Relaxed point defects in Ba2SrMoO6 (P21/c)

Each is one defect in a periodic cell, named by the atoms that it adds and removes. Nearby atoms may have rearranged, and its site needn't be the most stable one. Unless it was free, the lattice is the bulk crystal's, which may come from another functional.

O in place of one Ba atom (Ba15Mo8O49Sr8, charge -4), loosely relaxed in r2SCAN:
80
Lattice="-5.9937 6.0472 8.5561 5.9937 6.0472 -8.5561 -6.2112 6.0472 -8.5506" pbc="T T T"
O -0.488 12.003 -14.785
O 1.113 10.618 -13.009
Sr -3.215 9.106 -12.799
O -1.515 10.826 -12.614
Sr -3.217 14.895 -12.441
Ba -0.189 9.119 -10.733
O -3.63 8.844 -10.437
O 2.513 8.878 -10.407
O -4.073 15.742 -10.378
O -2.359 14.109 -10.23
O -1.838 10.333 -8.925
O -1.758 7.711 -8.822
Sr -0.272 12.138 -8.689
Mo -3.139 15.014 -8.746
Mo -3.171 9.066 -8.583
Sr -6.127 12.067 -8.615
Sr -6.145 18.065 -8.612
Mo 2.938 9.052 -8.515
O -4.613 10.262 -8.303
O 1.529 10.344 -8.346
O -4.503 13.759 -8.31
O -4.389 7.59 -8.194
O 1.705 7.6 -8.176
O -4.521 16.454 -8.142
O -2.757 9.188 -6.704
Ba -3.172 5.844 -6.455
Ba -3.095 12.177 -6.5
Ba 3.022 5.959 -6.411
Ba -6.142 8.892 -6.431
Ba -0.066 9.007 -6.418
Ba -5.975 15.138 -6.442
O -0.471 5.906 -6.198
O -0.393 11.79 -6.2
O -6.57 12.034 -6.175
O 1.312 7.297 -4.718
O -4.609 7.222 -4.649
O -4.742 13.244 -4.566
O 1.184 4.598 -4.514
O -5.041 10.523 -4.497
O 1.212 10.599 -4.474
Mo -6.146 6.046 -4.288
Mo -0.035 6.032 -4.319
O -7.197 7.588 -4.293
Sr -3.118 9.067 -4.341
Mo -6.212 12.037 -4.297
Mo -0.016 12.04 -4.342
Sr -3.133 15.07 -4.274
O -1.333 7.487 -4.204
O -1.478 4.699 -4.027
O -7.674 10.837 -3.973
O -7.403 13.526 -3.999
O -1.477 10.818 -3.891
O 0.067 6.115 -2.456
O -5.694 6.133 -2.448
O -5.766 12.043 -2.394
Ba -0.081 3.044 -2.205
Ba -3.006 6.1 -2.241
Ba -6.107 9.133 -2.159
Ba -0.226 9.054 -2.159
Ba -3.044 12.118 -2.097
Ba -9.17 12.112 -2.049
O -3.37 8.913 -1.895
O -1.78 10.455 -0.352
O -1.794 4.413 -0.345
O -7.802 10.384 -0.251
O -1.625 1.724 -0.226
O -1.668 7.708 -0.199
Mo -3.062 9.005 0.04
Sr -6.104 12.068 -0.002
O -4.423 10.342 0.192
O -4.338 7.633 0.322
O -7.715 7.727 0.582
O -2.685 3.093 1.911
O -2.623 9.174 1.879
O -9.023 9.193 1.976
Ba -3.072 5.876 2.143
Ba -6.262 9.085 2.145
O -4.63 7.285 3.84
O -7.312 7.439 4.299
O -5.706 6.254 6.091

O in place of one Ba atom (Ba15Mo8O49Sr8, charge -3, atomic moments summing to 0.9 μB), loosely relaxed in r2SCAN:
80
Lattice="-5.9937 6.0472 8.5561 5.9937 6.0472 -8.5561 -6.2112 6.0472 -8.5506" pbc="T T T"
O -0.51 12.012 -14.774
O 1.144 10.648 -13.027
Sr -3.216 9.115 -12.783
O -1.474 10.782 -12.618
Sr -3.228 14.931 -12.566
Ba -0.178 9.112 -10.721
O -3.639 8.848 -10.422
O 2.532 8.9 -10.421
O -3.993 15.65 -10.368
O -2.495 14.075 -10.165
O -1.82 10.32 -8.891
O -1.775 7.693 -8.828
Sr -0.218 12.095 -8.658
Mo -3.171 9.061 -8.579
Sr -6.123 12.072 -8.62
Mo -3.179 15.07 -8.628
Sr -6.157 18.081 -8.597
Mo 2.945 9.05 -8.525
O 1.543 10.349 -8.352
O -4.58 10.29 -8.266
O -4.406 7.604 -8.183
O 1.696 7.61 -8.203
O -4.524 13.788 -8.225
O -2.75 9.156 -6.691
Ba -3.116 12.097 -6.513
Ba -3.15 5.922 -6.423
Ba 2.996 5.955 -6.424
Ba -6.147 8.906 -6.427
Ba -0.076 8.998 -6.431
Ba -6.052 15.144 -6.402
O -0.465 5.894 -6.209
O -0.409 11.836 -6.193
O -6.586 12.046 -6.178
O 1.301 7.297 -4.726
O -4.635 7.245 -4.639
O -4.747 13.266 -4.603
O 1.172 4.585 -4.522
O -5.016 10.549 -4.526
O 1.206 10.596 -4.489
Mo -6.149 6.047 -4.285
Mo -0.042 6.023 -4.321
O -7.226 7.58 -4.261
Sr -3.12 9.066 -4.334
Mo -6.204 12.047 -4.308
Mo -0.019 12.046 -4.33
Sr -3.129 15.068 -4.286
O -1.347 7.475 -4.215
O -1.481 4.702 -4.028
O -7.654 10.823 -3.975
O -7.405 13.523 -3.991
O -1.478 10.821 -3.901
O 0.074 6.129 -2.461
O -5.718 6.137 -2.436
O -5.748 12.041 -2.411
Ba -0.091 3.037 -2.208
Ba -3.014 6.08 -2.24
Ba -0.227 9.042 -2.184
Ba -6.116 9.127 -2.18
Ba -9.156 12.121 -2.072
Ba -3.039 12.122 -2.095
O -3.39 8.921 -1.894
O -1.76 10.434 -0.351
O -1.776 4.401 -0.334
O -7.798 10.372 -0.294
O -1.634 1.71 -0.229
O -1.683 7.698 -0.211
Mo -3.057 9.006 0.033
Sr -6.104 12.064 -0.014
O -4.407 10.357 0.197
O -4.353 7.65 0.335
O -7.734 7.724 0.445
O -10.499 10.426 0.42
O -2.694 3.085 1.911
O -8.927 9.218 1.942
O -2.631 9.163 1.885
Ba -3.069 5.899 2.131
Ba -6.195 9.069 2.137
O -4.626 7.285 3.859
O -7.296 7.452 4.351
O -5.68 6.202 6.105

O in place of one Mo atom (Ba16Mo7O49Sr8, charge +2), relaxed in r2SCAN:
80
Lattice="-5.9937 6.0472 8.5561 5.9937 6.0472 -8.5561 -6.2112 6.0472 -8.5506" pbc="T T T"
Sr -0.241 12.079 -17.041
Sr -3.211 15.088 -12.823
O -1.572 10.906 -12.472
O -1.603 13.248 -12.473
O -0.762 12.082 -12.305
O -0.274 12.101 -10.951
Ba -0.203 9.007 -10.597
O -3.411 9.253 -10.473
Ba -3.286 12.083 -10.49
O 2.535 9.13 -10.435
O -3.507 14.953 -10.435
O -1.826 7.702 -8.878
O 4.271 7.713 -8.839
O -1.762 10.399 -8.657
O -4.533 7.756 -8.583
Mo -3.158 9.078 -8.582
Mo 2.938 9.064 -8.553
Mo -3.164 15.1 -8.559
Sr -6.208 12.109 -8.541
O -4.617 16.353 -8.401
O 1.594 7.722 -8.291
O -4.46 10.465 -8.273
O -4.384 13.663 -8.198
Ba -2.976 6.026 -6.762
O -2.916 8.898 -6.681
Ba -6.171 9.191 -6.582
Ba -6.127 14.968 -6.496
Ba 2.771 6.039 -6.43
Ba -0.104 9.068 -6.379
Ba -3.106 12.056 -6.363
O -0.323 6.006 -6.187
O -0.37 12.101 -6.156
O -5.668 6.412 -6.105
O -6.589 12.137 -6.146
O -4.787 6.612 -4.966
O 1.271 7.418 -4.556
O -4.891 10.666 -4.617
O -4.815 13.458 -4.587
O 1.344 4.717 -4.52
O -4.32 5.313 -4.507
O 1.254 10.706 -4.48
Sr -3.144 3.14 -4.294
Mo -0.047 6.035 -4.276
Sr -3.168 8.985 -4.283
Mo -6.156 12.095 -4.272
Mo -0.088 12.087 -4.266
O -1.422 7.356 -4.066
O -1.464 10.714 -4.095
O -1.273 4.614 -3.979
O -7.525 10.769 -3.962
O -7.456 13.479 -3.935
O 0.278 6.107 -2.378
O -5.688 12.07 -2.42
Ba 0 2.982 -2.167
Ba -0.049 9.108 -2.196
Ba -9.238 12.131 -2.181
Ba -2.999 12.154 -2.173
Ba -2.888 6.022 -2.065
Ba -6.222 9.209 -2.042
O -3.513 8.871 -1.884
O -7.924 10.517 -0.365
O -1.833 10.503 -0.385
O -1.669 4.355 -0.245
O -7.702 7.819 -0.156
O -1.598 7.823 -0.249
Sr -6.063 6.071 0.028
Mo -3.049 9.068 -0.007
Sr -6.085 12.084 -0.041
O -4.485 10.322 0.235
O -4.359 4.388 0.309
O -4.255 7.635 0.409
O -2.65 2.991 1.892
O -8.802 9.23 1.875
O -2.586 9.225 1.866
Ba -3.083 5.983 2.182
Ba -6.067 9.044 2.205
O -4.697 7.386 4.103
Sr -2.975 9.082 4.244
O -7.419 7.418 4.481
O -5.808 6.018 6.182

Mo in place of one Ba atom (Ba15Mo9O48Sr8, charge +4), loosely relaxed in r2SCAN:
80
Lattice="-5.9937 6.0472 8.5561 5.9937 6.0472 -8.5561 -6.2112 6.0472 -8.5506" pbc="T T T"
O -0.752 12.356 -14.507
O 0.836 10.553 -13.191
O -1.741 10.934 -12.244
O -1.528 13.382 -12.141
O -3.99 12.156 -10.851
Ba -0.084 8.997 -10.783
Mo -2.277 12.11 -10.721
O 2.666 9.141 -10.503
O -3.636 15.43 -10.368
O -3.778 8.685 -10.302
O -1.949 10.754 -9.542
O -1.902 13.467 -9.494
O 4.277 7.706 -8.8
O -1.721 8.003 -8.828
Mo -3.348 15.201 -8.558
Sr -0.235 6.106 -8.538
Mo -3.329 8.932 -8.5
Sr -0.112 12.071 -8.477
Sr -6.23 6.1 -8.437
O 1.587 7.73 -8.448
O -4.54 10.336 -8.326
O -4.512 13.783 -8.326
O -4.59 16.425 -8.027
O -4.406 7.646 -7.818
O -2.551 9.508 -6.842
Ba 2.88 6.044 -6.585
Ba 0.091 9.19 -6.507
Ba -6.35 9.298 -6.483
Ba -3.305 12.092 -6.469
Ba -6.4 14.831 -6.475
Ba -3.221 5.799 -6.355
O -6.363 12.064 -6.273
O -0.831 6.59 -6.099
O -0.428 12.098 -6.125
O 1.131 7.395 -4.755
O 0.957 4.665 -4.597
Mo -0.147 6.084 -4.452
O -4.835 10.666 -4.465
O -4.846 13.399 -4.477
O -4.688 7.255 -4.439
Sr -3.058 9.087 -4.421
Sr -3.127 15.061 -4.381
O -1.707 4.954 -4.271
Mo -6.048 6.056 -4.261
Mo -6.195 12.061 -4.333
Mo -0.062 12.072 -4.26
Sr 2.935 8.914 -4.196
O -7.547 10.695 -4.223
O -7.56 13.451 -4.219
Sr 2.884 3.137 -4.135
O -1.339 10.658 -3.979
O -1.462 13.386 -3.982
O -0.656 6.839 -2.86
O -5.786 5.931 -2.362
Ba -9.17 12.084 -2.353
O -6.015 12.067 -2.42
Ba -0.22 2.827 -2.226
Ba -6.064 9.199 -2.119
Ba -3.124 12.067 -2.137
Ba -0.141 9.326 -2.033
Ba -3.114 6.026 -1.931
O -3.246 9.076 -1.914
Sr 0.186 6.048 -0.482
O -1.626 4.352 -0.246
O -1.703 7.742 -0.067
O -7.822 10.32 -0.131
O -1.74 10.482 -0.104
Mo -3.042 3.03 -0.042
Mo -3.075 9.083 0.007
O -4.465 10.444 0.146
O -4.338 4.445 0.188
O -4.432 7.724 0.161
O -8.616 8.722 1.732
O -2.811 3.008 1.869
O -2.912 9.146 1.94
Ba -2.943 6.041 2.144
Ba -5.975 8.912 2.092
O -4.667 4.731 4.105
O -4.768 7.43 4.094
O -5.73 6.081 6.252

Mo in place of one Ba atom (Ba15Mo9O48Sr8, charge +3, atomic moments summing to 0.9 μB), loosely relaxed in r2SCAN:
80
Lattice="-5.9937 6.0472 8.5561 5.9937 6.0472 -8.5561 -6.2112 6.0472 -8.5506" pbc="T T T"
O -0.718 12.377 -14.523
O 0.862 10.537 -13.174
O -1.731 10.935 -12.241
O -1.587 13.375 -12.113
Ba -0.135 9.03 -10.784
O -4.056 12.118 -10.835
Mo -2.342 12.127 -10.715
O 2.627 9.134 -10.488
O -3.605 15.425 -10.418
O -3.754 8.694 -10.333
O -1.962 10.741 -9.457
O -1.975 13.516 -9.348
O 4.29 7.706 -8.818
O -1.691 8.014 -8.828
Mo -3.272 15.121 -8.609
Sr -0.232 6.113 -8.523
Mo -3.292 8.974 -8.53
Sr -0.139 12.07 -8.472
Sr -6.198 6.095 -8.435
O 1.607 7.716 -8.404
O -4.571 10.329 -8.338
O -4.557 13.789 -8.336
O -4.544 16.415 -8.144
O -4.359 7.649 -7.875
O -2.572 9.518 -6.833
Ba 2.919 6.041 -6.57
Ba 0.064 9.215 -6.516
Ba -6.295 9.27 -6.48
Ba -3.309 12.096 -6.504
Ba -6.342 14.846 -6.482
Ba -3.289 5.744 -6.357
O -6.376 12.052 -6.27
O -0.913 6.651 -6.073
O -0.466 12.12 -6.116
O 1.12 7.417 -4.782
O 0.996 4.721 -4.706
Mo -0.162 6.101 -4.485
O -4.825 10.666 -4.468
O -4.848 13.386 -4.499
O -4.686 7.255 -4.405
Sr -3.056 9.066 -4.419
Sr -3.142 15.044 -4.35
O -1.638 4.88 -4.277
Mo -6.188 12.055 -4.322
Mo -0.062 12.074 -4.26
Sr 2.892 3.148 -4.153
Mo -6.088 6.032 -4.24
Sr 2.93 8.935 -4.228
O -7.535 10.682 -4.209
O -7.567 13.435 -4.214
O -1.299 10.628 -3.972
O -1.479 13.362 -3.936
O -0.671 6.84 -2.888
O -6 12.066 -2.41
O -5.805 5.975 -2.33
Ba -9.164 12.073 -2.314
Ba -0.196 2.812 -2.21
Ba -6.078 9.163 -2.123
Ba -3.13 12.043 -2.126
Ba -0.098 9.312 -2.003
Ba -3.133 6.033 -1.94
O -3.257 9.089 -1.907
Sr 0.154 6.045 -0.489
O -1.629 4.348 -0.272
O -1.703 7.742 -0.083
O -7.762 10.285 -0.123
O -1.732 10.488 -0.111
Mo -3.037 3.03 -0.039
Mo -3.073 9.082 0.014
O -4.338 4.441 0.204
O -4.431 7.729 0.17
O -4.452 10.453 0.172
O -8.675 8.772 1.779
O -2.766 3.023 1.865
O -2.867 9.137 1.938
Ba -2.94 6.053 2.132
Ba -6.017 8.913 2.078
O -4.638 4.772 4.064
O -4.798 7.469 4.09
O -5.709 6.071 6.248

Mo in place of one Sr atom (Ba40Mo21O120Sr19, charge +4), relaxed in r2SCAN:
200
Lattice="-5.9937 12.0945 8.5561 12.0961 6.0472 -8.5589 -6.2112 12.0945 -8.5506" pbc="T T T"
O 5.691 18.151 -15.187
O 7.379 13.383 -13.094
O 1.071 16.668 -13.058
Sr 2.939 15.133 -12.853
Sr 2.908 21.152 -12.856
O 4.623 16.9 -12.743
O 4.723 19.516 -12.75
O 4.708 13.512 -12.502
O 6.389 12.067 -10.928
O 0.245 18.114 -10.93
Ba -0.077 15.175 -10.764
Ba 2.953 12.169 -10.685
Ba 2.904 18.203 -10.667
Ba -0.134 21.227 -10.705
Ba 5.936 15.089 -10.647
O 2.594 15.113 -10.443
O 2.596 21.166 -10.446
O 4.199 10.51 -8.889
O -1.87 16.535 -8.864
O 4.214 16.575 -8.897
O -1.759 19.9 -8.902
O 4.382 19.907 -8.873
O -1.934 13.747 -8.801
O 4.349 13.846 -8.795
O -1.892 22.62 -8.831
O 10.75 7.442 -8.705
Sr -0.124 12.118 -8.56
Mo -3.086 15.227 -8.617
Mo 2.979 21.186 -8.55
Mo 2.956 9.084 -8.55
Mo 8.969 9.132 -8.489
Mo -6.21 12.101 -8.547
Sr 5.975 12.09 -8.545
Mo 2.949 15.15 -8.541
Sr -0.103 18.192 -8.544
Mo -3.145 21.18 -8.547
Sr -0.088 24.222 -8.547
O -4.824 13.439 -8.409
O 7.894 7.593 -8.299
O 1.525 10.359 -8.295
O 7.762 13.702 -8.274
O -4.601 16.308 -8.338
O 1.548 16.439 -8.271
O 1.701 19.768 -8.289
O 1.598 22.491 -8.258
O 1.63 25.96 -8.327
O 7.661 10.351 -8.241
O 1.663 13.753 -8.25
O 9.484 8.939 -6.697
O 3.358 9.175 -6.672
O -2.935 9.266 -6.737
O -2.943 15.016 -6.743
O 3.389 15.239 -6.672
O -2.704 21.157 -6.668
O 3.384 21.168 -6.666
O -2.692 27.367 -6.688
Ba -3.239 12.103 -6.587
Ba -6.144 14.99 -6.483
Ba 2.848 18.095 -6.454
Ba -0.016 27.306 -6.501
Ba 9.21 6.027 -6.448
Ba -0.01 9.031 -6.352
Ba 2.938 12.057 -6.438
Ba 6.082 14.994 -6.402
Ba -0.016 21.151 -6.38
Ba 2.941 24.088 -6.36
Ba 5.996 8.998 -6.298
Ba -0.043 15.084 -6.348
Ba -3.163 18.189 -6.346
Ba -3.128 24.047 -6.348
O -0.47 18.151 -6.158
O 5.653 6.028 -6.141
O -0.455 12.193 -6.142
O 5.658 12.16 -6.149
O 5.643 18.19 -6.141
O -6.561 18.27 -6.146
O -0.406 24.178 -6.134
O -4.874 10.752 -4.68
O -4.789 13.385 -4.682
O 1.34 7.361 -4.575
O 1.248 10.728 -4.595
O 7.367 10.697 -4.62
O 1.226 16.72 -4.593
O -4.887 16.763 -4.596
O 1.313 19.451 -4.587
O -4.705 25.487 -4.59
O 7.46 7.31 -4.547
O 1.362 13.439 -4.54
O 7.468 13.401 -4.538
O -4.778 19.485 -4.526
O -4.882 22.778 -4.546
O 1.254 22.757 -4.513
Mo 5.979 18.157 -4.366
Mo 6.065 6.035 -4.268
Mo -0.063 6.052 -4.274
Sr -3.108 9.137 -4.299
Sr 2.997 9.089 -4.28
Mo -0.044 12.124 -4.286
Mo 6.069 12.104 -4.264
Sr -3.127 15.114 -4.291
Sr 3.04 15.143 -4.254
Mo -0.041 18.139 -4.262
Mo -6.152 18.158 -4.279
Sr -3.079 21.179 -4.264
Mo -6.146 24.23 -4.273
Mo -0.021 24.211 -4.266
Mo -6.059 12.107 -4.164
Sr 3.023 21.13 -4.241
O -1.34 7.507 -4.028
O 4.8 7.488 -4.002
O -1.396 10.813 -3.955
O 4.699 10.776 -4.01
O -1.446 16.823 -4.012
O -7.553 16.862 -4.011
O -1.334 19.535 -3.96
O -1.422 22.904 -3.964
O -7.542 22.953 -4.003
O 4.622 4.784 -3.939
O -1.308 13.544 -3.947
O 4.802 13.498 -3.948
O 4.702 16.872 -3.886
O 4.781 19.508 -3.865
O -7.449 19.565 -3.919
O 0.327 6.089 -2.408
O 6.482 11.999 -2.396
O -5.704 12.092 -2.395
O 0.39 12.108 -2.389
O -5.741 18.1 -2.393
O 0.36 18.075 -2.403
O -5.736 24.229 -2.4
Ba -3.026 6.173 -2.182
Ba 3.048 6.227 -2.195
Ba -0.065 9.11 -2.162
Ba 3.085 12.079 -2.192
Ba -0.044 15.182 -2.193
Ba -9.15 18.112 -2.182
Ba -0.075 21.226 -2.191
Ba -6.072 21.265 -2.246
Ba -2.92 12.165 -2.079
Ba -6.165 15.272 -2.137
Ba 6.056 15.276 -2.067
Ba -3.02 18.206 -2.109
Ba -9.311 24.238 -2.099
Ba -0.065 2.946 -2.039
Ba 3.148 18.156 -1.968
O 2.613 2.898 -1.852
O -3.467 9.104 -1.873
O 2.625 9.104 -1.875
O -3.469 15.019 -1.871
O -3.437 21.092 -1.873
O 2.86 15.246 -1.806
O 2.849 21.013 -1.803
O -9.567 21.293 -1.842
O -1.688 7.761 -0.29
O -1.62 13.828 -0.271
O -1.756 16.513 -0.289
O -7.854 16.569 -0.27
O -7.716 19.932 -0.285
O -1.608 19.903 -0.251
O -1.686 4.277 -0.196
O -1.771 10.489 -0.244
O 4.53 13.957 -0.206
O -8.002 22.684 -0.249
O 4.705 16.802 -0.148
Mo -9.046 21.127 -0.051
Sr 0.008 6.039 0.004
Mo -3.059 9.077 0.01
Sr -6.087 12.107 0.011
Sr 0.031 12.076 0.001
Mo -3.033 15.109 0.001
Sr 0.035 18.142 0.016
Sr -6.054 18.168 0.005
Mo 3.016 15.047 0.07
O -10.863 22.801 0.147
O 1.814 7.643 0.287
O -4.457 10.36 0.34
O 1.807 13.728 0.317
O -4.437 16.406 0.255
O 1.84 16.51 0.26
O -4.277 19.75 0.346
O 1.682 10.365 0.359
O -4.284 13.676 0.353
O -2.675 9.083 1.905
O -2.675 15.148 1.903
Ba -2.979 12.059 2.137
Ba -6.019 15.17 2.112
Ba -3.035 18.095 2.146
Ba -3.029 6.108 2.197
Ba 0.053 9.038 2.159
Ba 0 15.088 2.214
O -0.319 12.16 2.387
O -6.475 18.202 2.388
O -4.787 16.757 3.957
O -4.797 10.752 4.213
O -4.709 13.373 4.228
Sr -2.989 9.108 4.315
Sr -3.018 15.136 4.312
O -1.159 13.592 4.519
O -7.46 16.879 4.556
O -5.8 12.095 6.624
